Relaxed structures from a DFT study of Cl on P's site in GaP (F-43m)

They can include metastable forms and reference structures, such as a clean host or a free molecule. Learned potentials proposed many of the starting structures, and made any amorphous part.

A periodic cell (ClGa128P127, charge +2), relaxed in DD-r2SCAN (10.7% exact exchange):
256
Lattice="-10.8878 10.8878 10.8878 10.8878 -10.8878 10.8878 10.8878 10.8878 -10.8878" pbc="T T T"
Ga 10.893 8.203 -8.171
P 12.223 6.824 -6.785
P 9.524 9.531 -6.802
P 6.805 12.249 -6.805
Ga 5.449 10.882 -5.451
Ga 10.893 5.438 -5.407
Ga 8.166 8.165 -5.444
P 6.798 4.087 -4.076
P 12.248 4.083 -4.062
P 4.082 6.804 -4.083
P 9.524 6.807 -4.079
P 6.806 9.525 -4.084
Ga 5.438 2.719 -2.717
Ga 10.881 2.715 -2.705
Ga 16.332 2.724 -2.715
Ga 2.722 5.44 -2.723
Ga 8.165 5.441 -2.715
Ga 13.616 5.45 -2.705
Ga 5.449 8.159 -2.727
Ga 10.89 8.166 -2.715
Ga 8.172 10.882 -2.727
Ga 5.468 13.596 -2.746
P 1.361 1.365 -1.363
P 6.804 1.362 -1.36
P 12.248 1.359 -1.356
P 17.692 1.362 -1.36
P 4.082 4.083 -1.36
P 9.524 4.083 -1.356
P 14.972 4.083 -1.356
P 6.805 6.804 -1.36
P 12.248 6.807 -1.356
P 4.084 9.521 -1.362
P 9.527 9.526 -1.36
P 6.81 12.247 -1.362
P 4.102 14.996 -1.38
P 1.386 17.712 -1.38
Ga 2.905 13.426 -0.183
Ga 5.444 0.006 0.003
Ga 10.886 -0.002 0.004
Ga 16.326 0.005 -0.003
Ga 2.721 2.725 0.001
Ga 8.164 2.721 0.004
Ga 13.609 2.722 0.003
Ga 0 5.441 0.001
Ga 5.445 5.44 -0.001
Ga 10.888 5.443 0.003
Ga 2.728 8.149 -0.006
Ga 8.17 8.161 -0.003
Ga 0.005 10.851 0.006
Ga 5.468 10.863 -0.013
P 6.811 -1.355 1.357
P 12.248 -1.361 1.361
P 17.686 -1.355 1.365
P 1.36 -1.34 1.361
P -1.363 1.365 1.362
P 4.084 1.365 1.361
P 9.527 1.361 1.361
P 14.97 1.361 1.362
P 1.36 4.083 1.361
P 6.804 4.083 1.361
P 12.248 4.083 1.361
P 4.084 6.8 1.362
P 9.527 6.804 1.362
P 1.36 9.506 1.361
P 6.811 9.52 1.365
P 4.102 12.229 1.387
Cl 1.36 14.97 1.362
P -1.381 17.712 1.387
Ga 5.468 -2.698 2.736
Ga 10.891 -2.721 2.723
Ga 16.325 -2.722 2.72
Ga 2.728 0.017 2.729
Ga 8.17 0.005 2.725
Ga 13.61 -0.002 2.718
Ga 19.053 0.006 2.72
Ga 0 2.725 2.722
Ga 5.445 2.726 2.723
Ga 10.888 2.722 2.719
Ga 16.333 2.721 2.718
Ga -2.724 5.44 2.723
Ga 2.721 5.441 2.722
Ga 8.164 5.445 2.718
Ga 13.609 5.443 2.719
Ga -0.007 8.149 2.729
Ga 5.444 8.159 2.72
Ga 10.886 8.167 2.718
Ga 2.716 10.851 2.717
Ga 8.172 10.887 2.72
Ga 5.48 13.615 2.717
Ga -0.184 13.426 2.906
Ga 2.905 16.515 2.906
P 6.81 -4.081 4.085
P 12.248 -4.084 4.083
P 17.688 -4.081 4.085
P 4.084 -1.355 4.085
P 9.527 -1.361 4.082
P 14.969 -1.361 4.082
P 1.36 1.365 4.085
P 6.805 1.362 4.082
P 12.248 1.359 4.079
P -1.361 4.083 4.083
P 4.082 4.082 4.083
P 9.524 4.083 4.079
P 14.972 4.083 4.079
P -4.084 6.804 4.082
P 1.361 6.8 4.085
P 6.804 6.804 4.082
P 12.248 6.807 4.079
P -1.363 9.521 4.085
P 4.085 9.523 4.085
P 9.527 9.527 4.082
P 1.386 12.229 4.103
P 6.808 12.246 4.085
P 4.102 14.945 4.103
P -1.381 14.996 4.103
Ga 10.891 -5.443 5.446
Ga 16.325 -5.447 5.445
Ga 8.172 -2.717 5.45
Ga 13.612 -2.727 5.439
Ga 0.002 0.006 5.445
Ga 5.449 0.007 5.45
Ga 10.89 -0.001 5.438
Ga -2.718 2.719 5.439
Ga 2.722 2.726 5.446
Ga 8.165 2.724 5.438
Ga 13.616 2.715 5.427
Ga -0.001 5.44 5.446
Ga 5.438 5.447 5.439
Ga 16.332 5.441 5.438
Ga 10.881 5.45 5.427
Ga -2.728 8.159 5.45
Ga 2.719 8.159 5.445
Ga 8.16 8.171 5.437
Ga 13.607 8.166 5.438
Ga -5.452 10.882 5.45
Ga 5.443 10.888 5.444
Ga 5.468 -5.43 5.469
Ga 2.735 -2.698 5.469
Ga -0.014 10.863 5.469
Ga -2.747 13.596 5.469
Ga 2.716 13.615 5.481
P 6.811 -6.809 6.812
P 12.248 -6.805 6.805
P 4.084 -4.081 6.811
P 9.527 -4.084 6.805
P 1.356 -1.355 6.811
P 6.806 -1.359 6.807
P 12.244 -1.367 6.799
P -1.361 1.362 6.805
P 4.082 1.362 6.805
P 9.524 1.359 6.801
P 14.972 1.359 6.799
P -4.077 4.087 6.799
P 1.36 4.083 6.805
P 6.798 4.079 6.799
P 12.248 4.083 6.784
P -1.361 6.804 6.805
P 4.081 6.804 6.805
P 9.525 6.806 6.799
P -4.085 9.525 6.807
P 1.365 9.52 6.811
P 6.803 9.528 6.803
P -6.806 12.249 6.805
P -1.363 12.247 6.811
P 4.085 12.246 6.809
Ga 13.623 -0.025 8.142
Ga 10.893 2.727 8.129
Ga 13.604 5.438 8.129
Ga 8.141 5.458 8.141
Ga 10.873 8.19 8.142
Ga 10.886 -8.162 8.165
Ga 8.17 -5.441 8.171
Ga 5.449 -2.717 8.173
Ga 10.89 -2.729 8.166
Ga 2.724 0.005 8.171
Ga 8.166 0 8.167
Ga 0.003 2.721 8.165
Ga 5.437 2.724 8.166
Ga -2.716 5.441 8.166
Ga 2.718 5.445 8.165
Ga -5.445 8.165 8.167
Ga -0.004 8.161 8.171
Ga 5.436 8.171 8.161
Ga -2.728 10.882 8.173
Ga 2.719 10.887 8.173
Ga 8.16 10.895 8.161
P 9.527 -6.805 9.528
P 6.805 -4.084 9.528
P 12.248 -4.088 9.525
P 4.082 -1.361 9.528
P 9.524 -1.365 9.525
P 12.223 1.341 9.508
P 1.36 1.361 9.528
P 6.8 1.359 9.525
P -1.357 4.083 9.525
P 4.078 4.083 9.525
P 9.507 4.057 9.507
P -4.079 6.807 9.525
P 1.361 6.804 9.528
P 6.798 6.806 9.525
P -6.803 9.531 9.525
P -1.361 9.526 9.528
P 4.081 9.527 9.528
P 9.525 9.533 9.525
Ga 10.703 5.628 10.704
Ga 10.881 -10.871 10.882
Ga 8.164 -8.162 10.887
Ga 5.445 -5.443 10.892
Ga 2.722 -2.721 10.892
Ga 8.165 -2.729 10.891
Ga 0.003 -0.002 10.887
Ga 5.437 -0.001 10.891
Ga -2.706 2.715 10.882
Ga 2.718 2.722 10.889
Ga 8.128 2.727 10.894
Ga -5.407 5.438 10.894
Ga 0.003 5.443 10.889
Ga 5.427 5.45 10.882
Ga -8.172 8.203 10.894
Ga -2.716 8.166 10.891
Ga 2.718 8.167 10.887
Ga 8.141 8.19 10.874
P 6.804 -6.805 12.249
P 4.082 -4.084 12.249
P 9.524 -4.088 12.249
P 1.36 -1.361 12.249
P 6.798 -1.367 12.245
P 9.507 1.341 12.224
P -1.357 1.359 12.249
P 4.078 1.359 12.249
P -4.062 4.083 12.249
P 1.36 4.083 12.249
P 6.783 4.083 12.249
P -6.786 6.824 12.224
P -1.357 6.807 12.249
P 4.078 6.807 12.249
Ga 5.438 -2.727 13.613
Ga 2.718 -0.002 13.611
Ga 8.141 -0.025 13.624
Ga 0.003 2.722 13.61
Ga 5.427 2.715 13.617
Ga 2.718 5.443 13.61
Ga 8.128 5.438 13.605
Ga -2.706 5.45 13.617
P 4.081 -1.361 14.97
P 1.361 1.361 14.971
P 6.798 1.359 14.973
P -1.357 4.083 14.973
P 4.078 4.083 14.973
Ga -0.004 0.005 16.327
Ga -2.716 2.724 16.332
Ga 2.718 2.721 16.334
P 4.085 -4.081 17.689
P 1.365 -1.355 17.687
P -1.361 1.362 17.693
Ga 2.719 0.006 19.054

A periodic cell (ClGa128P127), relaxed in DD-r2SCAN (10.7% exact exchange):
256
Lattice="-10.8878 10.8878 10.8878 10.8878 -10.8878 10.8878 10.8878 10.8878 -10.8878" pbc="T T T"
P 9.546 9.523 -6.824
P 6.818 12.25 -6.808
Ga 16.327 5.446 -5.448
Ga 8.169 8.152 -5.447
P 9.53 6.79 -4.081
P 14.95 6.823 -4.122
P 6.817 9.525 -4.096
P 6.802 14.969 -4.08
Ga 5.442 2.734 -2.72
Ga 16.35 2.715 -2.714
Ga 8.163 5.44 -2.717
Ga 13.614 5.448 -2.736
Ga 5.452 8.17 -2.731
Ga 10.896 8.162 -2.732
Ga 8.18 10.884 -2.732
Ga 5.454 13.584 -2.733
P 1.403 1.442 -1.376
P 6.791 1.362 -1.357
P 9.523 4.076 -1.356
P 14.976 4.087 -1.369
P 4.116 4.16 -1.395
P 6.822 6.825 -1.365
P 12.25 6.799 -1.368
P 4.089 9.526 -1.367
P 9.542 9.528 -1.37
P 6.817 12.233 -1.366
P 4.093 14.933 -1.372
P 12.253 1.344 -1.341
P 17.719 1.36 -1.348
Ga 2.941 18.698 -0.219
Ga 2.774 2.813 -0.053
Ga 5.434 0.013 0.022
Ga 10.883 -0.004 0.016
Ga 16.346 0.005 0.003
Ga 8.155 2.725 0.007
Ga 13.614 2.727 -0.002
Ga 10.888 5.442 -0.001
Ga 0.002 5.458 0.002
Ga 5.463 5.481 0.003
Ga 2.724 8.171 -0.002
Ga 8.183 8.176 -0.001
Ga 13.606 8.164 -0.006
Ga 5.455 10.877 -0.001
Ga 2.729 13.578 -0.007
Ga 8.194 13.578 -0.005
Ga 5.51 16.242 -0.011
Ga 0.001 16.272 0.002
Ga 0.401 0.259 0.402
P 4.097 1.442 1.319
P 6.789 -1.362 1.362
P -1.377 1.442 1.404
P 9.518 1.365 1.366
P 14.978 1.365 1.357
P 1.36 4.098 1.361
P 6.811 4.108 1.362
P 12.248 4.082 1.361
P 4.088 6.821 1.367
P 9.535 6.809 1.361
P 14.962 6.809 1.361
P 1.36 9.528 1.361
P 6.817 9.525 1.365
P 12.248 9.519 1.361
P 4.091 12.231 1.364
P 1.36 14.926 1.361
P 6.843 14.915 1.372
P 4.17 17.571 1.372
Cl 1.361 19.455 1.361
Ga 2.32 0.259 2.32
Ga 5.376 -2.674 2.724
Ga 8.15 0.005 2.719
Ga 13.614 -0.004 2.706
Ga 19.063 0.013 2.701
Ga 10.882 2.727 2.724
Ga 16.341 2.725 2.715
Ga 5.447 2.75 2.72
Ga 13.608 5.442 2.723
Ga 2.719 5.458 2.72
Ga 8.173 5.457 2.727
Ga -0.003 8.171 2.725
Ga 5.455 8.171 2.735
Ga 10.891 8.164 2.729
Ga 2.733 10.875 2.734
Ga 8.179 10.879 2.731
Ga -0.008 13.578 2.73
Ga 5.455 13.58 2.733
Ga 2.72 16.272 2.72
Ga -0.053 2.813 2.775
Ga -0.22 18.698 2.941
P 3.865 -1.26 3.866
P 6.765 -4.065 4.063
P 9.512 -1.365 4.073
P 14.979 -1.359 4.067
P 12.244 1.344 4.064
P 1.318 1.442 4.098
P 6.778 1.36 4.07
P 4.083 4.103 4.084
P 9.52 4.087 4.091
P 14.973 4.076 4.079
P -1.395 4.16 4.117
P 1.366 6.821 4.089
P 6.818 6.816 4.099
P 12.247 6.799 4.09
P -1.368 9.526 4.09
P 4.109 9.532 4.11
P 9.536 9.523 4.097
P 1.363 12.231 4.092
P 6.822 12.234 4.1
P -1.372 14.933 4.094
P 4.092 14.941 4.093
P 1.372 17.571 4.171
Ga 5.32 -0.023 5.32
Ga 10.882 -5.431 5.437
Ga 16.326 -5.448 5.446
Ga 2.724 -2.674 5.377
Ga 8.136 -2.719 5.429
Ga 13.611 -2.712 5.426
Ga 0.021 0.013 5.434
Ga 10.878 -0.009 5.43
Ga 16.342 -0.004 5.429
Ga -2.721 2.734 5.442
Ga 8.147 2.715 5.437
Ga 13.614 2.69 5.415
Ga 2.719 2.75 5.448
Ga 16.333 5.44 5.439
Ga 5.447 5.454 5.448
Ga 10.883 5.448 5.459
Ga 0.002 5.481 5.464
Ga -2.731 8.17 5.453
Ga 2.734 8.171 5.456
Ga 8.18 8.168 5.473
Ga 13.6 8.162 5.454
Ga -0.002 10.877 5.456
Ga 5.49 10.875 5.491
Ga -2.733 13.584 5.455
Ga 2.732 13.58 5.456
Ga -0.012 16.242 5.511
P 6.733 -1.349 6.734
P 6.804 -6.801 6.805
P 12.248 -6.78 6.798
P 9.511 -4.072 6.791
P 14.974 -4.063 6.788
P 1.362 -1.362 6.789
P 12.244 -1.363 6.793
P 9.509 1.346 6.788
P 14.976 1.345 6.792
P -1.358 1.362 6.792
P 4.07 1.36 6.779
P 12.238 4.028 6.767
P 1.361 4.108 6.812
P 6.805 4.086 6.806
P -1.365 6.825 6.823
P 4.098 6.816 6.819
P 9.546 6.823 6.844
P 14.967 6.79 6.804
P -4.096 9.525 6.818
P 1.364 9.525 6.817
P 12.247 9.525 6.821
P -1.367 12.233 6.818
P 4.099 12.234 6.822
P -6.809 12.25 6.819
P 1.371 14.915 6.844
P -4.081 14.969 6.803
P 6.876 9.539 6.877
Ga 13.607 -5.407 8.146
Ga 5.428 -2.719 8.137
Ga 8.119 -0.013 8.119
Ga 5.436 2.715 8.148
Ga 13.62 5.354 8.1
Ga 10.89 -8.138 8.162
Ga 8.162 -5.434 8.162
Ga 10.875 -2.717 8.155
Ga 2.719 0.005 8.151
Ga 13.611 -0.011 8.155
Ga 0.006 2.725 8.156
Ga 10.876 2.692 8.154
Ga -2.717 5.44 8.164
Ga 8.169 5.446 8.17
Ga 2.727 5.457 8.174
Ga -5.448 8.152 8.17
Ga -0.002 8.176 8.184
Ga 5.473 8.168 8.181
Ga 10.885 8.214 8.233
Ga -2.733 10.884 8.181
Ga 2.73 10.879 8.18
Ga -0.006 13.578 8.195
Ga 8.289 10.864 8.29
P 12.237 6.683 9.44
P 9.525 -6.785 9.526
P 6.791 -4.072 9.512
P 12.242 -4.066 9.521
P 4.072 -1.365 9.513
P 9.499 -1.356 9.5
P 6.787 1.346 9.51
P 12.245 1.343 9.518
P 1.365 1.365 9.519
P -1.357 4.076 9.524
P 4.09 4.087 9.521
P 9.517 4.053 9.518
P -4.082 6.79 9.531
P 1.361 6.809 9.536
P 6.843 6.823 9.547
P -6.825 9.523 9.547
P -1.37 9.528 9.543
P 4.097 9.523 9.537
P 9.744 9.628 9.744
Ga 8.162 -8.138 10.891
Ga 5.436 -5.431 10.883
Ga 8.154 -2.717 10.876
Ga 0.015 -0.004 10.883
Ga 5.429 -0.009 10.879
Ga 10.875 -0.013 10.876
Ga 2.724 2.727 10.883
Ga 8.154 2.692 10.877
Ga -0.002 5.442 10.889
Ga 5.458 5.448 10.883
Ga -2.733 8.162 10.897
Ga 2.728 8.164 10.892
Ga 8.233 8.214 10.886
P 6.797 -6.78 12.249
P 9.521 -4.066 12.243
P 6.792 -1.363 12.245
P 4.063 1.344 12.244
P 9.517 1.343 12.246
P 6.766 4.028 12.239
P 1.36 4.082 12.249
P 9.439 6.683 12.238
P 4.089 6.799 12.248
P 1.36 9.519 12.249
P 6.82 9.525 12.248
P -1.342 1.344 12.254
P -1.369 6.799 12.25
Ga 8.145 -5.407 13.608
Ga 5.426 -2.712 13.611
Ga 2.705 -0.004 13.615
Ga 8.154 -0.011 13.612
Ga -0.003 2.727 13.615
Ga 5.414 2.69 13.615
Ga -2.737 5.448 13.615
Ga 2.723 5.442 13.609
Ga 8.099 5.354 13.621
Ga -0.007 8.164 13.607
Ga 5.453 8.162 13.601
P 6.787 -4.063 14.975
P 4.066 -1.359 14.98
P 6.791 1.345 14.976
P 1.356 1.365 14.979
P -1.369 4.087 14.977
P 4.078 4.076 14.974
P 1.36 6.809 14.962
P 6.803 6.79 14.967
Ga 0.002 0.005 16.347
Ga 5.429 -0.004 16.342
Ga 2.715 2.725 16.342
Ga -2.715 2.715 16.35
P -1.349 1.36 17.719
Ga 2.7 0.013 19.064

A periodic cell (ClGa128P127, charge +2), relaxed in r2SCAN:
256
Lattice="-10.9039 10.9039 10.9039 10.9039 -10.9039 10.9039 10.9039 10.9039 -10.9039" pbc="T T T"
Ga 10.909 8.215 -8.183
P 12.241 6.835 -6.795
P 9.538 9.545 -6.812
P 6.815 12.267 -6.816
Ga 8.178 8.177 -5.452
Ga 5.457 10.898 -5.459
Ga 10.909 5.446 -5.415
P 6.808 4.093 -4.082
P 12.266 4.089 -4.067
P 4.088 6.814 -4.089
P 9.538 6.817 -4.084
P 6.816 9.539 -4.09
Ga 5.476 13.616 -2.75
Ga 5.446 2.723 -2.721
Ga 10.897 2.719 -2.709
Ga 16.355 2.728 -2.719
Ga 2.726 5.448 -2.727
Ga 8.177 5.449 -2.719
Ga 13.636 5.458 -2.709
Ga 5.457 8.17 -2.731
Ga 10.906 8.178 -2.719
Ga 8.185 10.898 -2.731
P 1.363 1.368 -1.365
P 6.814 1.364 -1.362
P 12.266 1.361 -1.358
P 17.718 1.364 -1.362
P 4.088 4.089 -1.362
P 9.538 4.089 -1.358
P 14.994 4.089 -1.358
P 6.815 6.814 -1.362
P 12.266 6.817 -1.358
P 4.09 9.534 -1.365
P 9.541 9.54 -1.362
P 6.821 12.265 -1.365
P 4.108 15.018 -1.383
P 1.388 17.739 -1.383
Ga 2.909 13.446 -0.184
Ga 5.452 0.006 0.003
Ga 10.902 -0.002 0.004
Ga 16.35 0.005 -0.003
Ga 2.725 2.729 0.001
Ga 8.176 2.725 0.004
Ga 13.629 2.726 0.003
Ga 0 5.449 0.001
Ga 5.453 5.448 -0.001
Ga 10.904 5.451 0.003
Ga 2.732 8.161 -0.006
Ga 8.182 8.173 -0.003
Ga 0.005 10.867 0.006
Ga 5.476 10.879 -0.014
P 6.821 -1.357 1.359
P 12.266 -1.363 1.363
P 17.712 -1.357 1.367
P 1.362 -1.342 1.363
P -1.365 1.368 1.363
P 4.09 1.368 1.363
P 9.541 1.363 1.363
P 14.992 1.363 1.364
P 1.362 4.089 1.363
P 6.814 4.089 1.363
P 12.266 4.089 1.363
P 4.09 6.81 1.363
P 9.541 6.814 1.364
P 1.362 9.519 1.363
P 6.821 9.534 1.367
P 4.108 12.247 1.389
Cl 1.362 14.992 1.364
P -1.384 17.739 1.389
Ga 5.476 -2.702 2.74
Ga 10.907 -2.724 2.727
Ga 2.732 0.017 2.733
Ga 8.182 0.005 2.729
Ga 13.63 -0.002 2.722
Ga 19.081 0.006 2.724
Ga 0 2.729 2.726
Ga 5.453 2.73 2.727
Ga 10.904 2.726 2.723
Ga 16.357 2.725 2.722
Ga -2.728 5.448 2.727
Ga 2.725 5.449 2.726
Ga 8.176 5.453 2.722
Ga 13.629 5.451 2.723
Ga -0.007 8.161 2.733
Ga 5.452 8.171 2.724
Ga 10.902 8.179 2.722
Ga 2.72 10.867 2.721
Ga 8.184 10.903 2.724
Ga 5.488 13.635 2.721
Ga -0.184 13.446 2.91
Ga 2.909 16.54 2.91
P 6.821 -4.087 4.091
P 12.266 -4.09 4.089
P 17.714 -4.087 4.092
P 4.09 -1.357 4.091
P 9.541 -1.363 4.088
P 14.991 -1.363 4.088
P 1.362 1.368 4.091
P 6.815 1.364 4.089
P 12.266 1.361 4.084
P -1.363 4.089 4.089
P 4.088 4.089 4.089
P 9.538 4.089 4.084
P 14.994 4.089 4.084
P -4.09 6.814 4.089
P 1.363 6.81 4.091
P 6.814 6.814 4.088
P 12.266 6.817 4.084
P -1.365 9.534 4.091
P 4.091 9.536 4.092
P 9.541 9.541 4.088
P 1.388 12.247 4.109
P 6.819 12.264 4.092
P -1.384 15.018 4.109
P 4.108 14.967 4.109
Ga 13.632 -2.731 5.447
Ga 10.906 -0.001 5.446
Ga -2.722 2.723 5.447
Ga 8.177 2.728 5.446
Ga 13.636 2.719 5.435
Ga 16.355 5.449 5.446
Ga 5.446 5.455 5.447
Ga 10.897 5.458 5.435
Ga 8.172 8.183 5.445
Ga 13.627 8.178 5.446
Ga 10.907 -5.451 5.454
Ga 5.476 -5.438 5.477
Ga 2.739 -2.702 5.477
Ga 8.185 -2.72 5.458
Ga 0.002 0.006 5.453
Ga 5.457 0.007 5.458
Ga 2.726 2.73 5.454
Ga -0.002 5.448 5.454
Ga -2.732 8.17 5.458
Ga 2.723 8.171 5.453
Ga -5.46 10.898 5.458
Ga -0.015 10.879 5.477
Ga 5.451 10.904 5.452
Ga -2.751 13.616 5.477
Ga 2.72 13.635 5.489
P 6.821 -6.819 6.822
P 12.266 -6.815 6.815
P 4.09 -4.087 6.821
P 9.541 -4.09 6.816
P 1.358 -1.357 6.822
P 6.816 -1.361 6.817
P 12.262 -1.37 6.809
P -1.363 1.364 6.815
P 4.088 1.364 6.816
P 9.538 1.361 6.811
P 14.994 1.361 6.809
P -4.083 4.093 6.809
P 1.362 4.089 6.815
P 6.808 4.085 6.809
P 12.266 4.089 6.794
P -1.363 6.814 6.816
P 4.087 6.814 6.815
P 9.538 6.817 6.809
P -4.091 9.539 6.817
P 1.366 9.534 6.822
P 6.812 9.543 6.813
P -6.816 12.267 6.816
P -1.365 12.265 6.821
P 4.091 12.264 6.819
Ga 10.909 2.731 8.141
Ga 13.624 5.446 8.141
Ga 10.902 -8.174 8.177
Ga 8.182 -5.449 8.183
Ga 5.457 -2.72 8.185
Ga 10.906 -2.733 8.178
Ga 2.728 0.005 8.183
Ga 8.178 0 8.179
Ga 13.643 -0.025 8.154
Ga 0.003 2.725 8.177
Ga 5.445 2.728 8.178
Ga -2.72 5.449 8.178
Ga 2.722 5.453 8.177
Ga 8.153 5.466 8.154
Ga -5.453 8.177 8.179
Ga -0.004 8.173 8.183
Ga 5.444 8.183 8.172
Ga 10.889 8.202 8.154
Ga -2.732 10.898 8.185
Ga 2.723 10.903 8.185
Ga 8.172 10.911 8.173
P 9.541 -6.815 9.542
P 6.815 -4.09 9.542
P 12.266 -4.094 9.539
P 4.088 -1.363 9.542
P 9.538 -1.367 9.539
P 12.241 1.343 9.521
P 1.362 1.363 9.542
P 6.81 1.36 9.539
P -1.359 4.089 9.539
P 4.084 4.089 9.539
P 9.52 4.063 9.521
P -4.085 6.817 9.539
P 1.363 6.814 9.542
P 6.808 6.817 9.539
P -6.813 9.545 9.539
P -1.363 9.54 9.542
P 4.087 9.541 9.542
P 9.538 9.547 9.539
Ga 10.719 5.636 10.72
Ga 10.897 -10.887 10.898
Ga 8.176 -8.174 10.903
Ga 5.453 -5.451 10.908
Ga 2.726 -2.724 10.908
Ga 8.177 -2.733 10.907
Ga 0.003 -0.002 10.903
Ga 5.445 -0.001 10.907
Ga -2.71 2.719 10.898
Ga 2.722 2.726 10.905
Ga 8.14 2.731 10.91
Ga -5.416 5.446 10.91
Ga 0.003 5.451 10.905
Ga 5.435 5.458 10.898
Ga -8.184 8.215 10.91
Ga -2.72 8.178 10.907
Ga 2.722 8.179 10.903
Ga 8.153 8.202 10.89
P 9.52 1.343 12.242
P -6.796 6.835 12.242
P 6.814 -6.815 12.267
P 4.088 -4.09 12.267
P 9.538 -4.094 12.267
P 1.362 -1.363 12.267
P 6.808 -1.37 12.263
P -1.359 1.361 12.267
P 4.084 1.361 12.267
P -4.068 4.089 12.267
P 1.362 4.089 12.267
P 6.793 4.089 12.267
P -1.359 6.817 12.267
P 4.084 6.817 12.267
Ga 5.446 -2.731 13.633
Ga 2.722 -0.002 13.631
Ga 8.153 -0.025 13.644
Ga 0.003 2.726 13.63
Ga 5.435 2.719 13.637
Ga 8.14 5.446 13.625
Ga -2.71 5.458 13.637
Ga 2.722 5.451 13.63
Ga 5.445 8.178 13.627
P 4.087 -1.363 14.992
P 1.363 1.363 14.993
P 6.808 1.361 14.995
P -1.359 4.089 14.995
P 4.084 4.089 14.995
Ga -0.004 0.005 16.351
Ga -2.72 2.728 16.356
Ga 2.722 2.725 16.358
Ga 5.445 5.449 16.356
P 4.091 -4.087 17.715
P 1.366 -1.357 17.713
P -1.363 1.364 17.719
Ga 2.723 0.006 19.082
